Relaxed point defects in Mn4Si7 (P-4c2)

Each is one defect in a periodic cell, named by the atoms that it adds and removes. Nearby atoms may have rearranged, and its site needn't be the most stable one. Unless it was free, the lattice is the bulk crystal's, which may come from another functional.

One interstitial B atom (BMn32Si56, net moment 1.8 μB), relaxed in PBEsol with the lattice free:
89
Lattice="-5.4829 -5.4463 0.0109 -5.4966 5.4598 0.0125 -16.4323 0.0178 -17.1118" pbc="T T T"
Mn -21.941 0.032 -17.009
Mn -16.451 0.031 -17.019
Si -20.041 -1.569 -16.677
Si -23.837 1.644 -16.669
Si -18.347 1.629 -16.683
Si -20.05 3.884 -16.671
Mn -21.934 -2.694 -15.901
Mn -21.939 2.762 -15.899
Si -20.502 -4.574 -15.39
Si -23.366 -0.815 -15.388
Si -17.874 -0.819 -15.396
Si -20.504 0.878 -15.396
Mn -19.186 -2.697 -14.768
Mn -19.193 2.755 -14.768
Si -21.085 -1.481 -14.073
Si -15.594 -1.487 -14.081
Si -22.786 1.535 -14.084
Si -17.293 1.537 -14.081
Mn -19.19 0.027 -13.659
Mn -13.697 0.022 -13.67
Si -18.11 -1.846 -12.826
Si -20.265 1.904 -12.822
Si -14.774 1.896 -12.831
Si -18.117 3.602 -12.822
Mn -21.932 0.037 -12.545
Mn -16.441 0.027 -12.548
Si -14.567 -0.942 -11.655
Si -12.811 1.001 -11.662
Si -20.061 -0.933 -11.634
Si -18.314 0.989 -11.648
Mn -16.431 -2.687 -11.507
Mn -16.437 2.75 -11.508
Si -15.532 -4.51 -10.486
Mn -13.675 -2.702 -10.511
Si -17.365 -0.885 -10.479
Si -11.85 -0.875 -10.517
Si -15.515 0.93 -10.488
Mn -13.695 2.737 -10.5
Mn -19.194 0.022 -9.514
Mn -13.697 0.002 -9.489
Si -15.46 -1.834 -9.377
Si -17.418 1.825 -9.351
Si -11.935 1.902 -9.31
Si -15.454 3.634 -9.346
Mn -10.947 0.035 -8.454
Mn -16.466 0.025 -8.354
Si -12.709 -1.692 -8.255
Si -14.511 1.718 -8.16
Si -14.544 -3.798 -8.134
Si -12.86 3.869 -8.087
Mn -10.92 -2.699 -7.354
Mn -10.904 2.846 -7.337
Si -14.555 -0.794 -7.214
Si -9.511 -0.815 -6.856
Si -12.417 -4.597 -6.821
Si -12.356 0.916 -6.796
Mn -13.652 -2.725 -6.228
B -16.166 -0.34 -6.192
Mn -13.753 2.743 -6.191
Si -11.815 -1.469 -5.558
Si -10.102 1.538 -5.544
Si -10.158 -3.787 -5.44
Si -11.893 3.755 -5.319
Mn -13.764 0.006 -5.142
Mn -8.273 0.021 -5.087
Si -7.193 1.898 -4.271
Si -9.279 3.57 -4.291
Si -9.305 -1.823 -4.237
Si -12.741 1.824 -4.206
Mn -5.528 0.024 -4.061
Mn -11.013 0.033 -4.002
Si -9.166 -4.499 -3.075
Si -12.858 -0.929 -3.092
Si -7.382 -0.906 -3.07
Si -9.145 0.982 -3.097
Mn -10.988 -2.713 -2.964
Mn -11.005 2.761 -3.012
Mn -8.247 -2.714 -1.988
Mn -8.256 2.747 -1.978
Si -10.106 -0.892 -1.928
Si -4.612 -0.927 -1.939
Si -11.897 0.952 -1.924
Si -6.414 0.953 -1.921
Mn -8.255 0.019 -0.966
Mn -2.768 0.012 -0.99
Si -4.488 -3.573 -0.779
Si -6.521 -1.851 -0.776
Si -4.499 1.883 -0.781
Si -6.518 3.605 -0.779
